Relaxed structures from a DFT study of Si at the coincidence interface of Mo(110) with Ti-terminated TiN(111)

They can include metastable forms and reference structures, such as a clean host or a free molecule. Learned potentials proposed many of the starting structures, and made any amorphous part.

A periodic cell (Mo83N39SiTi52), relaxed in r2SCAN with the first 40 atoms held:
175
Lattice="7.2762 2.5725 0 -1.819 12.8626 0 1.4082 1.3979 23.1221" pbc="T T T"
N 3.259 3.461 18.85
N 6.189 3.461 18.849
N 0.016 13.747 18.849
N 1.681 6.017 18.855
N 4.643 6.024 18.851
N 7.595 6.029 18.851
N 3.031 8.578 18.867
N 5.992 8.583 18.862
N 7.358 11.148 18.868
N 1.496 11.155 18.86
N 4.421 11.15 18.865
N 2.935 13.741 18.851
N 5.852 13.734 18.855
Ti 1.846 2.611 20.042
Ti 4.768 2.605 20.049
Ti 3.209 5.189 20.025
Ti 6.176 5.189 20.032
Ti 1.546 7.737 20.031
Ti 4.521 7.745 20.024
Ti 7.502 7.755 20.022
Ti 2.92 10.304 20.05
Ti 5.861 10.306 20.041
Ti -0.001 10.304 20.053
Ti 1.472 12.885 20.053
Ti 4.369 12.88 20.054
Ti 5.852 15.462 20.052
Mo 3.229 3.897 22.427
Mo 5.931 3.897 22.409
Mo 2.426 6.517 22.389
Mo 5.132 6.501 22.402
Mo 7.82 6.482 22.423
Mo 1.534 9.121 22.399
Mo 4.26 9.118 22.399
Mo 6.982 9.105 22.392
Mo 0.562 11.66 22.371
Mo 3.323 11.675 22.378
Mo 6.073 11.687 22.39
Mo -0.437 14.193 22.389
Mo 2.311 14.204 22.375
Mo 5.072 14.217 22.37
Mo 0.968 1.247 1.497
Mo 0.071 3.825 1.531
Mo 2.79 3.823 1.518
Mo 5.516 3.82 1.512
Mo 1.909 6.398 1.513
Mo 4.629 6.397 1.522
Mo 0.992 8.978 1.473
Mo 3.727 8.974 1.486
Mo 6.459 8.971 1.495
Mo 0.065 11.546 1.474
Mo 2.8 11.55 1.467
Mo 5.534 11.551 1.472
Mo 1.879 14.109 1.49
Mo 4.609 14.114 1.477
Mo 1.907 2.537 3.734
Mo 4.63 2.541 3.725
Mo 0.992 5.112 3.729
Mo 3.724 5.112 3.735
Mo 6.454 5.11 3.735
Mo 0.086 7.687 3.715
Mo 2.809 7.685 3.716
Mo 5.537 7.69 3.729
Mo -0.821 10.261 3.704
Mo 1.908 10.26 3.712
Mo 4.635 10.26 3.708
Mo 0.993 12.834 3.71
Mo 3.722 12.832 3.71
Mo 5.539 15.4 3.725
Mo 1.006 8.981 5.938
Mo 3.734 8.979 5.946
Mo 6.466 8.974 5.948
Mo 0.106 11.552 5.948
Mo 2.827 11.551 5.944
Mo 5.555 11.553 5.935
Mo 1.016 1.256 5.969
Mo 0.096 3.829 5.966
Mo 2.825 3.829 5.968
Mo 5.555 3.83 5.971
Mo 1.91 6.412 5.968
Mo 4.642 6.403 5.961
Mo 1.935 14.109 5.978
Mo 4.654 14.124 5.952
Mo 4.658 10.258 8.143
Mo 1.933 2.542 8.204
Mo 4.665 2.544 8.197
Mo 1.005 5.112 8.186
Mo 3.735 5.108 8.199
Mo 6.472 5.113 8.202
Mo 0.068 7.709 8.177
Mo 2.815 7.692 8.156
Mo 5.542 7.684 8.174
Mo -0.771 10.286 8.15
Mo 1.948 10.266 8.164
Mo 1.042 12.838 8.195
Mo 3.802 12.823 8.202
Mo 5.588 15.419 8.192
Si 5.628 11.62 10.331
Mo 1.071 1.268 10.417
Mo 2.813 3.813 10.411
Mo 5.576 3.828 10.413
Mo 1.872 6.378 10.382
Mo 4.589 6.374 10.389
Mo 7.332 6.372 10.395
Mo 1.025 8.985 10.385
Mo 3.723 8.981 10.402
Mo 6.428 8.961 10.374
Mo 0.203 11.568 10.388
Mo 2.941 11.575 10.382
Mo 2.011 14.129 10.409
Mo 4.755 14.168 10.377
Ti 1.809 2.599 12.728
Ti 4.705 2.596 12.728
Ti 0.327 5.181 12.73
Ti 3.265 5.18 12.729
Ti 6.182 5.177 12.727
Ti 4.645 7.751 12.748
Ti 5.947 10.311 12.701
Ti 1.414 12.881 12.737
Ti 4.324 12.868 12.696
Ti 5.785 15.451 12.728
Ti 1.664 7.743 12.758
Ti 0.018 10.313 12.754
Ti 2.961 10.29 12.777
N 3.25 1.74 13.932
N 1.764 4.333 13.913
N 4.691 4.324 13.92
N 7.611 4.317 13.925
N 0.187 6.909 13.902
N 3.16 6.905 13.913
N 6.108 6.909 13.909
N 1.543 9.459 13.94
N 4.511 9.471 13.913
N 0 12.022 13.937
N 2.929 12.024 13.931
N 5.865 12.029 13.891
N 4.348 14.591 13.923
Ti 3.216 3.467 15.127
Ti 6.142 3.463 15.128
Ti 1.688 6.045 15.129
Ti 4.631 6.045 15.129
Ti 7.562 6.042 15.126
Ti 0.112 8.604 15.123
Ti 3.072 8.608 15.141
Ti 6.018 8.62 15.123
Ti 1.497 11.17 15.139
Ti 4.449 11.176 15.12
Ti -0.029 13.745 15.13
Ti 2.902 13.743 15.122
Ti 5.829 13.734 15.114
N 1.787 2.6 16.383
N 4.715 2.598 16.385
N 3.188 5.173 16.379
N 6.131 5.171 16.381
N 1.616 7.743 16.387
N 4.572 7.744 16.384
N 7.52 7.745 16.379
N 0.054 10.31 16.394
N 3.001 10.313 16.395
N 5.942 10.314 16.388
N 1.472 12.885 16.394
N 4.399 12.882 16.393
N 5.821 15.457 16.389
Ti 1.746 4.311 17.647
Ti 3.118 6.873 17.642
Ti 6.071 6.879 17.641
Ti 1.557 9.436 17.649
Ti 4.498 9.438 17.646
Ti 7.443 9.442 17.64
Ti 5.9 12.013 17.646
Ti 4.691 4.314 17.65
Ti 7.629 4.317 17.655
Ti 0.043 12.021 17.654
Ti 2.971 12.016 17.65
Ti 1.467 14.603 17.655
Ti 4.396 14.598 17.651

A periodic cell (Mo83N39SiTi52), relaxed in r2SCAN with the first 40 atoms held:
175
Lattice="7.2762 2.5725 0 -1.819 12.8626 0 1.4082 1.3979 23.1221" pbc="T T T"
N 3.259 3.461 18.85
N 6.189 3.461 18.849
N 0.016 13.747 18.849
N 1.681 6.017 18.855
N 4.643 6.024 18.851
N 7.595 6.029 18.851
N 3.031 8.578 18.867
N 5.992 8.583 18.862
N 7.358 11.148 18.868
N 1.496 11.155 18.86
N 4.421 11.15 18.865
N 2.935 13.741 18.851
N 5.852 13.734 18.855
Ti 1.846 2.611 20.042
Ti 4.768 2.605 20.049
Ti 3.209 5.189 20.025
Ti 6.176 5.189 20.032
Ti 1.546 7.737 20.031
Ti 4.521 7.745 20.024
Ti 7.502 7.755 20.022
Ti 2.92 10.304 20.05
Ti 5.861 10.306 20.041
Ti -0.001 10.304 20.053
Ti 1.472 12.885 20.053
Ti 4.369 12.88 20.054
Ti 5.852 15.462 20.052
Mo 3.229 3.897 22.427
Mo 5.931 3.897 22.409
Mo 2.426 6.517 22.389
Mo 5.132 6.501 22.402
Mo 7.82 6.482 22.423
Mo 1.534 9.121 22.399
Mo 4.26 9.118 22.399
Mo 6.982 9.105 22.392
Mo 0.562 11.66 22.371
Mo 3.323 11.675 22.378
Mo 6.073 11.687 22.39
Mo -0.437 14.193 22.389
Mo 2.311 14.204 22.375
Mo 5.072 14.217 22.37
Mo 0.94 1.238 1.496
Mo 0.041 3.818 1.529
Mo 2.76 3.815 1.519
Mo 5.485 3.815 1.511
Mo 1.878 6.39 1.515
Mo 4.599 6.39 1.525
Mo 0.967 8.969 1.475
Mo 3.7 8.967 1.486
Mo 6.428 8.964 1.494
Mo 0.037 11.538 1.472
Mo 2.772 11.542 1.468
Mo 5.508 11.544 1.474
Mo 1.851 14.101 1.49
Mo 4.581 14.107 1.475
Mo 1.851 2.53 3.732
Mo 4.577 2.529 3.725
Mo 0.938 5.101 3.728
Mo 3.67 5.104 3.739
Mo 6.4 5.099 3.732
Mo 0.033 7.676 3.723
Mo 2.757 7.676 3.722
Mo 5.487 7.676 3.729
Mo -0.874 10.249 3.702
Mo 1.855 10.249 3.708
Mo 4.584 10.249 3.71
Mo 0.94 12.821 3.709
Mo 3.673 12.818 3.709
Mo 5.486 15.392 3.719
Mo 0.929 8.959 5.942
Mo 3.658 8.959 5.943
Mo 2.747 11.534 5.943
Mo 5.477 11.53 5.943
Mo 0.934 1.243 5.962
Mo 0.009 3.827 5.982
Mo 2.743 3.817 5.972
Mo 5.479 3.816 5.968
Mo 1.836 6.388 5.959
Mo 4.562 6.386 5.961
Mo 6.387 8.963 5.954
Mo 0.028 11.525 5.957
Mo 1.844 14.105 5.958
Mo 4.572 14.105 5.951
Mo 6.387 12.819 8.146
Mo 1.837 2.528 8.203
Mo 4.57 2.531 8.196
Mo 0.904 5.102 8.204
Mo 3.638 5.09 8.196
Mo 6.383 5.097 8.2
Mo -0.016 7.673 8.166
Mo 2.706 7.661 8.172
Mo 5.418 7.685 8.206
Mo 1.858 10.226 8.178
Mo 4.542 10.242 8.16
Mo 0.93 12.827 8.171
Mo 3.669 12.827 8.161
Mo 5.482 15.402 8.185
Mo 0.977 1.268 10.41
Mo 2.723 3.819 10.416
Mo 5.494 3.823 10.412
Mo 1.759 6.383 10.398
Mo 4.492 6.35 10.376
Mo 7.24 6.388 10.406
Mo 0.817 8.942 10.39
Si 3.523 8.878 10.404
Mo 6.27 8.929 10.394
Mo 2.725 11.545 10.356
Mo 5.398 11.501 10.4
Mo 0.05 11.563 10.356
Mo 1.911 14.138 10.395
Mo 4.638 14.134 10.377
Ti 1.808 2.595 12.726
Ti 4.704 2.588 12.728
Ti 0.366 5.178 12.732
Ti 3.282 5.176 12.726
Ti 6.188 5.172 12.725
Ti 4.701 7.753 12.7
Ti 3.066 10.293 12.721
Ti 1.434 12.87 12.732
Ti 5.789 15.446 12.729
Ti 1.74 7.743 12.753
Ti 0.08 10.296 12.754
Ti 6.071 10.323 12.779
Ti 4.382 12.863 12.751
N 3.262 1.731 13.929
N 1.785 4.324 13.919
N 4.705 4.318 13.923
N 7.62 4.312 13.927
N 0.261 6.9 13.918
N 3.203 6.902 13.91
N 6.13 6.906 13.906
N 1.608 9.466 13.915
N 4.579 9.476 13.896
N 0.024 12.02 13.928
N 2.965 12.012 13.919
N 5.919 12.033 13.931
N 4.368 14.591 13.931
Ti 3.23 3.46 15.126
Ti 6.155 3.453 15.124
Ti 1.714 6.043 15.133
Ti 4.651 6.043 15.122
Ti 7.582 6.036 15.128
Ti 0.166 8.61 15.142
Ti 3.113 8.617 15.124
Ti 6.045 8.611 15.121
Ti 1.536 11.17 15.124
Ti 4.48 11.171 15.128
Ti -0.011 13.741 15.124
Ti 2.921 13.739 15.124
Ti 5.863 13.736 15.129
N 1.797 2.597 16.385
N 4.725 2.595 16.387
N 3.208 5.169 16.38
N 6.142 5.169 16.381
N 1.647 7.742 16.387
N 4.592 7.742 16.379
N 7.539 7.742 16.38
N 0.078 10.312 16.398
N 3.021 10.31 16.391
N 5.97 10.312 16.39
N 1.484 12.882 16.392
N 4.416 12.882 16.394
N 5.832 15.457 16.391
Ti 1.753 4.309 17.649
Ti 3.126 6.875 17.639
Ti 6.079 6.881 17.64
Ti 1.568 9.437 17.645
Ti 4.508 9.437 17.642
Ti 7.453 9.441 17.643
Ti 2.979 12.014 17.649
Ti 4.697 4.313 17.651
Ti 7.634 4.315 17.654
Ti 0.052 12.019 17.652
Ti 5.908 12.013 17.652
Ti 1.472 14.601 17.654
Ti 4.4 14.597 17.653

A periodic cell (Mo83N39SiTi52), relaxed in r2SCAN with the first 40 atoms held:
175
Lattice="7.2762 2.5725 0 -1.819 12.8626 0 1.4082 1.3979 23.1221" pbc="T T T"
N 3.259 3.461 18.85
N 6.189 3.461 18.849
N 0.016 13.747 18.849
N 1.681 6.017 18.855
N 4.643 6.024 18.851
N 7.595 6.029 18.851
N 3.031 8.578 18.867
N 5.992 8.583 18.862
N 7.358 11.148 18.868
N 1.496 11.155 18.86
N 4.421 11.15 18.865
N 2.935 13.741 18.851
N 5.852 13.734 18.855
Ti 1.846 2.611 20.042
Ti 4.768 2.605 20.049
Ti 3.209 5.189 20.025
Ti 6.176 5.189 20.032
Ti 1.546 7.737 20.031
Ti 4.521 7.745 20.024
Ti 7.502 7.755 20.022
Ti 2.92 10.304 20.05
Ti 5.861 10.306 20.041
Ti -0.001 10.304 20.053
Ti 1.472 12.885 20.053
Ti 4.369 12.88 20.054
Ti 5.852 15.462 20.052
Mo 3.229 3.897 22.427
Mo 5.931 3.897 22.409
Mo 2.426 6.517 22.389
Mo 5.132 6.501 22.402
Mo 7.82 6.482 22.423
Mo 1.534 9.121 22.399
Mo 4.26 9.118 22.399
Mo 6.982 9.105 22.392
Mo 0.562 11.66 22.371
Mo 3.323 11.675 22.378
Mo 6.073 11.687 22.39
Mo -0.437 14.193 22.389
Mo 2.311 14.204 22.375
Mo 5.072 14.217 22.37
Mo 0.949 1.243 1.497
Mo 0.055 3.822 1.527
Mo 2.774 3.818 1.524
Mo 5.498 3.821 1.504
Mo 1.892 6.394 1.511
Mo 4.613 6.394 1.526
Mo 0.975 8.976 1.48
Mo 3.711 8.97 1.483
Mo 6.44 8.968 1.497
Mo 0.048 11.541 1.472
Mo 2.784 11.544 1.467
Mo 5.517 11.544 1.467
Mo 1.861 14.106 1.488
Mo 4.592 14.11 1.483
Mo 1.873 2.532 3.73
Mo 4.599 2.532 3.728
Mo 0.962 5.107 3.732
Mo 3.695 5.104 3.734
Mo 6.429 5.096 3.743
Mo 0.054 7.685 3.714
Mo 2.781 7.683 3.721
Mo 5.51 7.681 3.724
Mo -0.855 10.257 3.709
Mo 1.877 10.255 3.704
Mo 4.598 10.263 3.719
Mo 0.96 12.827 3.704
Mo 3.692 12.828 3.703
Mo 5.504 15.396 3.717
Mo 0.957 8.97 5.938
Mo 3.696 8.966 5.94
Mo 0.051 11.541 5.933
Mo 5.507 11.544 5.933
Mo 1.875 14.115 5.943
Mo 4.602 14.114 5.943
Mo 0.983 1.235 5.987
Mo 0.043 3.82 5.962
Mo 2.782 3.822 5.965
Mo 5.507 3.819 5.963
Mo 1.87 6.393 5.958
Mo 4.596 6.395 5.963
Mo 6.42 8.965 5.953
Mo 2.76 11.556 5.961
Mo -0.834 10.282 8.146
Mo 1.881 10.252 8.131
Mo 4.596 10.268 8.139
Mo 3.72 12.833 8.148
Mo 1.864 2.542 8.188
Mo 4.588 2.509 8.19
Mo 0.945 5.101 8.188
Mo 3.684 5.095 8.194
Mo 6.408 5.088 8.201
Mo 0.027 7.69 8.152
Mo 2.755 7.683 8.164
Mo 5.487 7.679 8.181
Si 0.981 12.845 8.18
Mo 5.507 15.403 8.18
Mo 2.761 11.593 10.306
Mo 1.039 1.247 10.381
Mo 2.764 3.809 10.406
Mo 5.53 3.824 10.415
Mo 1.797 6.352 10.378
Mo 4.532 6.358 10.386
Mo 7.28 6.368 10.402
Mo 3.616 8.946 10.388
Mo 6.344 8.933 10.381
Mo 0.89 8.964 10.391
Mo 5.465 11.545 10.389
Mo 0.092 11.567 10.352
Mo 1.954 14.145 10.393
Mo 4.679 14.147 10.379
Ti 1.809 2.598 12.722
Ti 4.708 2.595 12.726
Ti 0.35 5.175 12.732
Ti 3.278 5.176 12.726
Ti 6.191 5.17 12.719
Ti 1.715 7.746 12.749
Ti 4.681 7.748 12.739
Ti 3.034 10.302 12.732
Ti 1.421 12.882 12.725
Ti 4.365 12.866 12.741
Ti 5.785 15.45 12.721
Ti 0.047 10.291 12.754
Ti 6.016 10.306 12.76
N 3.258 1.737 13.924
N 1.78 4.325 13.915
N 4.699 4.323 13.921
N 7.618 4.313 13.922
N 0.235 6.902 13.912
N 3.186 6.905 13.908
N 6.126 6.904 13.911
N 1.584 9.465 13.918
N 4.544 9.47 13.913
N 0.012 12.02 13.922
N 2.948 12.024 13.918
N 5.897 12.028 13.93
N 4.362 14.592 13.926
Ti 3.225 3.461 15.127
Ti 6.153 3.457 15.123
Ti 1.706 6.043 15.13
Ti 4.643 6.042 15.127
Ti 7.574 6.038 15.126
Ti 0.143 8.607 15.137
Ti 3.093 8.615 15.13
Ti 6.041 8.616 15.134
Ti 1.52 11.169 15.125
Ti 4.466 11.173 15.132
Ti -0.016 13.74 15.121
Ti 2.914 13.74 15.122
Ti 5.851 13.741 15.128
N 1.794 2.598 16.383
N 4.722 2.596 16.386
N 3.201 5.169 16.381
N 6.138 5.17 16.381
N 1.634 7.742 16.388
N 4.583 7.742 16.383
N 7.533 7.741 16.381
N 0.07 10.312 16.396
N 3.011 10.313 16.393
N 5.958 10.313 16.393
N 1.479 12.884 16.391
N 4.409 12.883 16.394
N 5.828 15.458 16.39
Ti 1.749 4.312 17.647
Ti 3.123 6.874 17.64
Ti 6.076 6.879 17.642
Ti 1.564 9.438 17.647
Ti 4.503 9.437 17.644
Ti 7.45 9.441 17.643
Ti 2.975 12.016 17.649
Ti 5.905 12.012 17.648
Ti 4.694 4.313 17.65
Ti 7.633 4.314 17.652
Ti 0.048 12.021 17.651
Ti 1.471 14.602 17.654
Ti 4.398 14.597 17.653

A periodic cell (Mo84N39SiTi52), relaxed in r2SCAN with the first 40 atoms held:
176
Lattice="7.2762 2.5725 0 -1.819 12.8626 0 1.4082 1.3979 23.1221" pbc="T T T"
N 3.259 3.461 18.85
N 6.189 3.461 18.849
N 0.016 13.747 18.849
N 1.681 6.017 18.855
N 4.643 6.024 18.851
N 7.595 6.029 18.851
N 3.031 8.578 18.867
N 5.992 8.583 18.862
N 7.358 11.148 18.868
N 1.496 11.155 18.86
N 4.421 11.15 18.865
N 2.935 13.741 18.851
N 5.852 13.734 18.855
Ti 1.846 2.611 20.042
Ti 4.768 2.605 20.049
Ti 3.209 5.189 20.025
Ti 6.176 5.189 20.032
Ti 1.546 7.737 20.031
Ti 4.521 7.745 20.024
Ti 7.502 7.755 20.022
Ti 2.92 10.304 20.05
Ti 5.861 10.306 20.041
Ti -0.001 10.304 20.053
Ti 1.472 12.885 20.053
Ti 4.369 12.88 20.054
Ti 5.852 15.462 20.052
Mo 3.229 3.897 22.427
Mo 5.931 3.897 22.409
Mo 2.426 6.517 22.389
Mo 5.132 6.501 22.402
Mo 7.82 6.482 22.423
Mo 1.534 9.121 22.399
Mo 4.26 9.118 22.399
Mo 6.982 9.105 22.392
Mo 0.562 11.66 22.371
Mo 3.323 11.675 22.378
Mo 6.073 11.687 22.39
Mo -0.437 14.193 22.389
Mo 2.311 14.204 22.375
Mo 5.072 14.217 22.37
Mo 0.954 1.243 1.481
Mo 0.052 3.826 1.511
Mo 2.771 3.823 1.502
Mo 5.499 3.82 1.494
Mo 1.891 6.398 1.499
Mo 4.613 6.398 1.508
Mo 0.979 8.976 1.464
Mo 3.714 8.975 1.472
Mo 6.443 8.97 1.482
Mo 0.052 11.542 1.459
Mo 2.785 11.547 1.456
Mo 5.519 11.548 1.459
Mo 1.865 14.107 1.472
Mo 4.593 14.11 1.462
Mo 1.875 2.537 3.701
Mo 4.598 2.537 3.693
Mo 0.959 5.114 3.708
Mo 3.693 5.112 3.705
Mo 6.426 5.109 3.702
Mo 0.055 7.687 3.694
Mo 2.785 7.687 3.692
Mo 5.507 7.69 3.706
Mo -0.851 10.256 3.675
Mo 1.884 10.255 3.684
Mo 4.608 10.258 3.692
Mo 0.967 12.827 3.689
Mo 3.698 12.826 3.685
Mo 5.509 15.4 3.69
Mo 0.971 1.263 5.92
Mo 0.045 3.829 5.932
Mo 2.78 3.824 5.926
Mo 5.513 3.829 5.922
Mo 1.859 6.395 5.909
Mo 4.604 6.392 5.918
Mo 0.963 8.973 5.895
Mo 3.697 8.979 5.925
Mo 6.407 8.972 5.939
Mo 2.797 11.548 5.925
Mo 5.511 11.54 5.918
Mo 0.075 11.554 5.895
Mo 1.887 14.122 5.919
Mo 4.606 14.127 5.904
Mo -0.807 10.336 8.04
Mo 4.611 2.551 8.142
Mo 0.935 5.078 8.141
Mo 3.678 5.075 8.141
Mo 6.422 5.103 8.148
Mo 2.732 7.617 8.052
Mo 0.024 7.679 8.137
Mo 1.897 10.261 8.129
Mo 0.988 12.871 8.125
Mo 3.729 12.863 8.129
Mo 5.531 15.446 8.128
Mo 1.88 2.54 8.154
Mo 5.466 7.661 8.16
Mo 4.595 10.257 8.214
Mo 3.328 8.499 10.336
Mo 0.132 11.698 10.338
Mo 2.726 11.655 10.306
Mo 5.785 11.978 10.252
Mo 4.665 14.264 10.348
Mo 1.023 1.303 10.392
Mo 2.77 3.796 10.39
Mo 5.536 3.835 10.392
Mo 1.802 6.246 10.357
Mo 4.586 6.264 10.367
Mo 7.294 6.349 10.387
Mo 6.438 8.898 10.364
Mo 0.918 8.987 10.353
Mo 1.954 14.183 10.382
Si 4.551 10.266 11.09
Ti 1.812 2.602 12.732
Ti 4.712 2.596 12.73
Ti 0.34 5.178 12.748
Ti 3.273 5.187 12.724
Ti 6.182 5.186 12.73
Ti 4.672 7.805 12.732
Ti 4.37 12.822 12.716
Ti 1.429 12.879 12.742
Ti 5.791 15.459 12.731
Ti 1.699 7.729 12.783
Ti 0.056 10.309 12.779
Ti 2.97 10.284 12.878
Ti 6.076 10.337 12.906
N 3.262 1.737 13.929
N 1.778 4.324 13.918
N 4.697 4.323 13.916
N 7.615 4.314 13.923
N 3.186 6.903 13.913
N 6.116 6.906 13.914
N 0.011 12.028 13.94
N 4.361 14.581 13.916
N 0.248 6.872 13.963
N 1.555 9.438 13.976
N 4.552 9.466 13.992
N 2.95 12.023 13.952
N 5.899 12.05 13.967
Ti 3.228 3.459 15.126
Ti 6.15 3.459 15.125
Ti 1.71 6.031 15.149
Ti 4.64 6.039 15.125
Ti 7.574 6.03 15.132
Ti -0.019 13.744 15.127
Ti 2.915 13.735 15.12
Ti 5.844 13.743 15.13
Ti 0.147 8.604 15.186
Ti 3.091 8.602 15.166
Ti 6.038 8.601 15.166
Ti 1.506 11.172 15.156
Ti 4.465 11.178 15.176
N 1.793 2.599 16.386
N 4.721 2.596 16.386
N 3.206 5.163 16.387
N 6.136 5.167 16.383
N 1.637 7.732 16.411
N 4.583 7.734 16.398
N 7.535 7.735 16.393
N 0.061 10.316 16.416
N 3.007 10.311 16.417
N 5.956 10.308 16.422
N 1.478 12.889 16.399
N 4.407 12.891 16.407
N 5.826 15.463 16.393
Ti 1.749 4.307 17.65
Ti 3.125 6.869 17.65
Ti 6.077 6.873 17.648
Ti 4.694 4.311 17.651
Ti 7.631 4.314 17.655
Ti 1.563 9.438 17.659
Ti 4.503 9.435 17.661
Ti 7.45 9.438 17.656
Ti 0.047 12.023 17.657
Ti 2.974 12.018 17.659
Ti 5.902 12.016 17.662
Ti 1.469 14.603 17.655
Ti 4.396 14.6 17.654

A periodic cell (Mo83N39SiTi52), relaxed in r2SCAN with the first 40 atoms held:
175
Lattice="7.2762 2.5725 0 -1.819 12.8626 0 1.4082 1.3979 23.1221" pbc="T T T"
N 3.259 3.461 18.85
N 6.189 3.461 18.849
N 0.016 13.747 18.849
N 1.681 6.017 18.855
N 4.643 6.024 18.851
N 7.595 6.029 18.851
N 3.031 8.578 18.867
N 5.992 8.583 18.862
N 7.358 11.148 18.868
N 1.496 11.155 18.86
N 4.421 11.15 18.865
N 2.935 13.741 18.851
N 5.852 13.734 18.855
Ti 1.846 2.611 20.042
Ti 4.768 2.605 20.049
Ti 3.209 5.189 20.025
Ti 6.176 5.189 20.032
Ti 1.546 7.737 20.031
Ti 4.521 7.745 20.024
Ti 7.502 7.755 20.022
Ti 2.92 10.304 20.05
Ti 5.861 10.306 20.041
Ti -0.001 10.304 20.053
Ti 1.472 12.885 20.053
Ti 4.369 12.88 20.054
Ti 5.852 15.462 20.052
Mo 3.229 3.897 22.427
Mo 5.931 3.897 22.409
Mo 2.426 6.517 22.389
Mo 5.132 6.501 22.402
Mo 7.82 6.482 22.423
Mo 1.534 9.121 22.399
Mo 4.26 9.118 22.399
Mo 6.982 9.105 22.392
Mo 0.562 11.66 22.371
Mo 3.323 11.675 22.378
Mo 6.073 11.687 22.39
Mo -0.437 14.193 22.389
Mo 2.311 14.204 22.375
Mo 5.072 14.217 22.37
Mo 0.943 1.244 1.499
Mo 0.044 3.824 1.525
Mo 2.763 3.821 1.521
Mo 5.49 3.819 1.507
Mo 1.882 6.396 1.51
Mo 4.602 6.394 1.528
Mo 0.97 8.974 1.478
Mo 3.703 8.97 1.481
Mo 6.433 8.97 1.502
Mo 0.039 11.543 1.467
Mo 2.773 11.546 1.471
Mo 5.51 11.547 1.47
Mo 1.855 14.107 1.482
Mo 4.585 14.11 1.476
Mo 1.862 2.539 3.724
Mo 4.583 2.538 3.723
Mo 0.95 5.111 3.733
Mo 3.68 5.114 3.73
Mo 6.409 5.106 3.737
Mo 0.038 7.684 3.715
Mo 2.764 7.686 3.724
Mo 5.493 7.686 3.726
Mo -0.868 10.255 3.703
Mo 1.86 10.253 3.701
Mo 4.585 10.259 3.715
Mo 0.945 12.829 3.717
Mo 3.675 12.828 3.704
Mo 5.492 15.402 3.715
Mo 3.665 8.974 5.949
Mo 0.031 11.544 5.939
Mo 2.752 11.548 5.943
Mo 5.485 11.546 5.939
Mo 4.582 14.118 5.941
Mo 0.942 1.256 5.96
Mo 0.029 3.826 5.965
Mo 2.764 3.814 5.982
Mo 5.487 3.829 5.961
Mo 1.847 6.399 5.957
Mo 4.573 6.398 5.963
Mo 0.929 8.984 5.958
Mo 6.398 8.972 5.955
Mo 1.85 14.115 5.954
Mo 4.56 10.259 8.15
Mo 3.662 12.823 8.148
Mo 1.849 2.542 8.199
Mo 4.605 2.523 8.217
Mo 0.919 5.111 8.193
Mo 3.652 5.109 8.193
Mo 6.392 5.114 8.197
Mo 0.005 7.688 8.162
Mo 2.729 7.686 8.173
Mo 5.462 7.686 8.187
Mo 1.834 10.259 8.151
Mo 0.943 12.836 8.183
Mo 6.366 12.855 8.188
Mo 5.502 15.425 8.158
Si 4.61 14.204 10.342
Mo 0.947 1.228 10.414
Mo 2.723 3.798 10.411
Mo 5.481 3.843 10.396
Mo 1.769 6.361 10.386
Mo 4.502 6.365 10.39
Mo 7.254 6.371 10.404
Mo 6.317 8.934 10.385
Mo 0.884 8.984 10.402
Mo 3.592 8.96 10.399
Mo 0.051 11.571 10.375
Mo 2.776 11.599 10.363
Mo 5.444 11.571 10.382
Mo 1.896 14.143 10.396
Ti 1.808 2.592 12.724
Ti 4.703 2.585 12.705
Ti 0.354 5.17 12.732
Ti 3.275 5.169 12.725
Ti 6.183 5.16 12.721
Ti 4.688 7.743 12.74
Ti 1.444 12.869 12.741
Ti 4.396 12.865 12.708
Ti 5.806 15.457 12.739
Ti 1.727 7.736 12.751
Ti 0.092 10.283 12.784
Ti 3.048 10.294 12.757
Ti 6.03 10.307 12.755
N 3.267 1.732 13.924
N 1.781 4.318 13.919
N 4.702 4.31 13.915
N 7.628 4.303 13.924
N 0.241 6.897 13.913
N 3.194 6.897 13.913
N 6.13 6.895 13.913
N 1.6 9.456 13.934
N 4.56 9.467 13.918
N 0.028 12.02 13.937
N 2.976 12.023 13.921
N 5.913 12.029 13.927
N 4.368 14.589 13.894
Ti 6.157 3.446 15.113
Ti 3.233 3.457 15.124
Ti 1.71 6.038 15.131
Ti 4.647 6.035 15.131
Ti 7.577 6.029 15.126
Ti 0.153 8.599 15.143
Ti 3.101 8.609 15.136
Ti 6.048 8.609 15.134
Ti 1.533 11.17 15.136
Ti 4.48 11.175 15.128
Ti -0.005 13.738 15.131
Ti 2.938 13.741 15.111
Ti 5.862 13.739 15.123
N 1.798 2.595 16.384
N 4.725 2.594 16.386
N 3.204 5.166 16.381
N 6.141 5.165 16.381
N 1.639 7.737 16.391
N 4.589 7.736 16.385
N 7.537 7.736 16.381
N 0.077 10.312 16.396
N 3.02 10.312 16.395
N 5.964 10.31 16.393
N 1.488 12.885 16.391
N 4.415 12.884 16.392
N 5.832 15.456 16.387
Ti 1.75 4.309 17.645
Ti 3.126 6.872 17.641
Ti 6.077 6.879 17.645
Ti 1.567 9.436 17.649
Ti 4.507 9.436 17.645
Ti 7.452 9.439 17.645
Ti 2.977 12.017 17.649
Ti 5.908 12.013 17.648
Ti 4.696 4.311 17.65
Ti 7.633 4.313 17.653
Ti 0.05 12.019 17.654
Ti 1.472 14.601 17.654
Ti 4.4 14.598 17.651
